Relaxed structures: P42/mnm CrO2(100) on P4/mbm Mo3B2(201)

4 cells of CrO2(100) on 1 of Mo3B2(201), with [001] along [010]; the film is strained by +3.1% and −1.3% in the plane and −1.0% along its normal. The learned potential PET-MAD placed the film on the substrate, for up to three pairs of terminations. DFT then relaxed up to 6 Å on each side of the interface, with the rest of the substrate held and the rest of the film rigid, and the same atoms of each slab alone.

The interface (24 B, 24 Cr, 36 Mo and 48 O atoms), relaxed in r2SCAN+rVV10:
132
Lattice="6.0104 0 0 0 8.6958 0 0 0 40.32" pbc="T T F"
B 2.283 2.284 7.424
B 0.72 6.631 7.424
Mo 1.154 0.248 7.673
Mo 1.85 4.597 7.672
Mo 0.029 2.68 7.852
Mo 2.972 7.031 7.85
B 3.685 3.175 8.054
B 5.325 7.523 8.056
Mo 3.976 0.858 8.212
Mo 5.038 5.202 8.213
B 0.651 4.301 9.537
B 2.353 8.648 9.54
Mo 1.946 2.305 9.71
Mo 1.058 6.653 9.71
Mo 0.004 0.41 9.941
Mo 3 4.758 9.941
Mo 4.966 2.908 10.303
Mo 4.051 7.253 10.303
B 3.686 0.885 10.461
B 5.328 5.232 10.463
B 0.66 2.007 11.665
B 2.345 6.355 11.665
Mo 1.03 4.338 11.836
Mo 1.976 8.684 11.836
Mo 3.004 2.477 12.165
Mo 0 6.823 12.165
Mo 4.972 0.611 12.491
Mo 4.043 4.959 12.491
B 5.334 2.932 12.645
B 3.682 7.28 12.645
B 2.329 4.074 13.838
B 0.677 8.422 13.838
Mo 1.038 2.046 13.992
Mo 1.967 6.394 13.992
Mo 3.011 0.179 14.325
Mo 6.005 4.527 14.325
Mo 4.042 2.669 14.65
Mo 4.974 7.017 14.65
B 5.343 0.654 14.827
B 3.672 5.002 14.827
B 2.348 1.764 15.976
B 0.657 6.112 15.976
Mo 1.952 4.092 16.155
Mo 1.053 8.44 16.155
Mo 0.012 2.241 16.588
Mo 2.992 6.589 16.588
Mo 4.114 0.344 16.792
Mo 4.901 4.692 16.792
B 3.67 2.704 16.922
B 5.345 7.052 16.922
Mo 2.075 1.855 18.177
Mo 0.929 6.203 18.177
B 0.712 3.81 18.267
B 2.292 8.158 18.267
Mo 5.986 0.039 18.711
Mo 3.029 4.387 18.711
Mo 4.824 2.509 18.899
Mo 4.191 6.857 18.899
B 3.586 0.324 19.145
B 5.429 4.671 19.145
O 3.181 1.335 20.092
O 5.835 5.682 20.093
O 0.014 1.35 20.259
O 2.989 5.698 20.258
Cr 4.557 0.426 21.379
Cr 1.514 0.489 21.377
Cr 1.488 4.837 21.376
Cr 4.455 4.774 21.379
O 0.003 3.905 22.006
O 2.951 3.856 21.977
O 0.051 8.204 21.978
O 2.999 8.253 22.006
O 1.502 1.792 22.596
O 4.515 1.783 22.591
O 1.5 6.14 22.596
O 4.497 6.131 22.591
Cr 3.002 2.622 23.502
Cr 6.003 2.639 23.487
Cr 0 6.97 23.502
Cr 3.01 6.986 23.486
O 1.503 3.513 24.291
O 4.497 3.517 24.278
O 1.499 7.861 24.291
O 4.515 7.865 24.278
O 3.005 1.323 24.795
O 6.008 1.334 24.792
O 3.004 5.682 24.792
O 6.007 5.671 24.795
Cr 1.499 0.475 25.652
Cr 4.508 0.475 25.656
Cr 1.503 4.823 25.652
Cr 4.504 4.823 25.656
O 3.003 3.965 26.5
O 6.009 3.965 26.5
O 3.003 8.313 26.5
O 6.009 8.313 26.5
O 1.501 1.791 26.959
O 4.506 1.791 26.959
O 1.501 6.139 26.959
O 4.506 6.139 26.959
Cr 3.003 2.649 27.82
Cr 6.009 2.649 27.82
Cr 3.003 6.997 27.82
Cr 6.009 6.997 27.82
O 1.501 3.507 28.681
O 4.506 3.507 28.681
O 1.501 7.855 28.681
O 4.506 7.855 28.681
O 3.003 1.333 29.14
O 6.009 1.333 29.14
O 3.003 5.681 29.14
O 6.009 5.681 29.14
Cr 1.501 0.475 30.001
Cr 4.506 0.475 30.001
Cr 1.501 4.823 30.001
Cr 4.506 4.823 30.001
O 3.003 3.965 30.862
O 6.009 3.965 30.862
O 3.003 8.313 30.862
O 6.009 8.313 30.862
O 1.501 1.791 31.321
O 4.506 1.791 31.321
O 1.501 6.139 31.321
O 4.506 6.139 31.321
Cr 3.003 2.649 32.182
Cr 6.009 2.649 32.182
Cr 3.003 6.997 32.182
Cr 6.009 6.997 32.182
O 1.501 3.507 33.044
O 4.506 3.507 33.044
O 1.501 7.855 33.044
O 4.506 7.855 33.044

The strained slab of P42/mnm CrO2(100) alone (24 Cr and 48 O atoms), relaxed in r2SCAN+rVV10:
72
Lattice="6.0104 0 0 0 8.6958 0 0 0 25.92" pbc="T T F"
O 0.001 0.965 6.646
O 3.006 0.965 6.646
O 0.001 5.313 6.646
O 3.006 5.313 6.646
Cr 1.504 0.435 7.54
Cr 4.509 0.435 7.54
Cr 1.504 4.783 7.54
Cr 4.509 4.783 7.54
O 3.004 3.7 8.277
O 6.01 3.7 8.277
O 3.004 8.048 8.277
O 6.01 8.048 8.277
O 1.5 1.6 8.861
O 4.506 1.6 8.861
O 1.5 5.948 8.861
O 4.505 5.948 8.861
Cr 3.001 2.519 9.71
Cr 6.006 2.519 9.709
Cr 3.001 6.867 9.71
Cr 6.006 6.867 9.709
O 1.5 3.376 10.519
O 4.506 3.376 10.519
O 1.5 7.724 10.519
O 4.506 7.724 10.519
O 3.004 1.204 11.034
O 6.009 1.204 11.034
O 3.004 5.552 11.034
O 6.009 5.552 11.034
Cr 1.5 0.35 11.884
Cr 4.505 0.35 11.884
Cr 1.5 4.698 11.884
Cr 4.505 4.698 11.884
O 3.003 3.837 12.73
O 6.008 3.837 12.73
O 3.003 8.184 12.73
O 6.008 8.184 12.73
O 1.5 1.663 13.19
O 4.506 1.663 13.19
O 1.5 6.01 13.19
O 4.506 6.01 13.19
Cr 3.003 2.521 14.051
Cr 6.008 2.521 14.051
Cr 3.003 6.869 14.051
Cr 6.008 6.869 14.051
O 1.5 3.379 14.912
O 4.506 3.379 14.912
O 1.5 7.727 14.912
O 4.506 7.727 14.912
O 3.003 1.205 15.371
O 6.008 1.205 15.371
O 3.003 5.553 15.371
O 6.008 5.553 15.371
Cr 1.5 0.347 16.232
Cr 4.506 0.347 16.232
Cr 1.5 4.695 16.232
Cr 4.506 4.695 16.232
O 3.003 3.837 17.093
O 6.008 3.837 17.093
O 3.003 8.184 17.093
O 6.008 8.184 17.093
O 1.5 1.663 17.552
O 4.506 1.663 17.552
O 1.5 6.01 17.552
O 4.506 6.01 17.552
Cr 3.003 2.521 18.413
Cr 6.008 2.521 18.413
Cr 3.003 6.869 18.413
Cr 6.008 6.869 18.413
O 1.5 3.379 19.274
O 4.506 3.379 19.274
O 1.5 7.727 19.274
O 4.506 7.727 19.274
